Relaxed structures from a DFT study of a 5-layer stack of WSe2 in AbA CaC AcA CbC BcB stacking; sites lettered from the bottom, anions in capitals

They can include metastable forms, forms that only their symmetry keeps from distorting, and reference structures, such as a clean host or a free molecule. Many lattices were held, and may come from another functional.

A free-standing sheet (10 Se and 5 W atoms), relaxed in r2SCAN+rVV10:
15
Lattice="2.8606 -1.6516 0 2.8606 1.6516 0 0 0 44" pbc="T T F"
Se 0 0 7.117
W 1.907 0 8.785
Se 0 0 10.452
Se 3.814 0 13.734
W 0 0 15.402
Se 3.814 0 17.07
Se 0 0 20.33
W 3.814 0 21.998
Se 0 0 23.666
Se 3.814 0 26.939
W 1.907 0 28.606
Se 3.814 0 30.275
Se 1.907 0 33.541
W 3.814 0 35.209
Se 1.907 0 36.876

A free-standing sheet (10 Se and 5 W atoms), relaxed in rev-vdW-DF2:
15
Lattice="2.857 -1.6495 0 2.857 1.6495 0 0 0 44" pbc="T T F"
Se 0 0 7.194
W 1.905 0 8.88
Se 0 0 10.568
Se 3.809 0 13.755
W 0 0 15.443
Se 3.809 0 17.132
Se 0 0 20.311
W 3.809 0 21.999
Se 0 0 23.688
Se 3.809 0 26.874
W 1.905 0 28.561
Se 3.809 0 30.251
Se 1.905 0 33.427
W 3.809 0 35.116
Se 1.905 0 36.802

A free-standing sheet (10 Se and 5 W atoms), relaxed in optB86b-vdW:
15
Lattice="2.855 -1.6483 0 2.855 1.6483 0 0 0 44" pbc="T T F"
Se 0 0 7.168
W 1.903 0 8.855
Se 0 0 10.543
Se 3.807 0 13.743
W 0 0 15.432
Se 3.807 0 17.121
Se 0 0 20.31
W 3.807 0 21.999
Se 0 0 23.688
Se 3.807 0 26.887
W 1.903 0 28.574
Se 3.807 0 30.264
Se 1.903 0 33.451
W 3.807 0 35.141
Se 1.903 0 36.827

A free-standing sheet (10 Se and 5 W atoms), relaxed in LDA:
15
Lattice="2.8167 -1.6262 0 2.8167 1.6262 0 0 0 44" pbc="T T F"
Se 0 0 7.477
W 1.878 0 9.148
Se 0 0 10.82
Se 3.756 0 13.903
W 0 0 15.576
Se 3.756 0 17.25
Se 0 0 20.324
W 3.756 0 21.997
Se 0 0 23.67
Se 3.756 0 26.761
W 1.878 0 28.433
Se 3.756 0 30.107
Se 1.878 0 33.172
W 3.756 0 34.846
Se 1.878 0 36.516
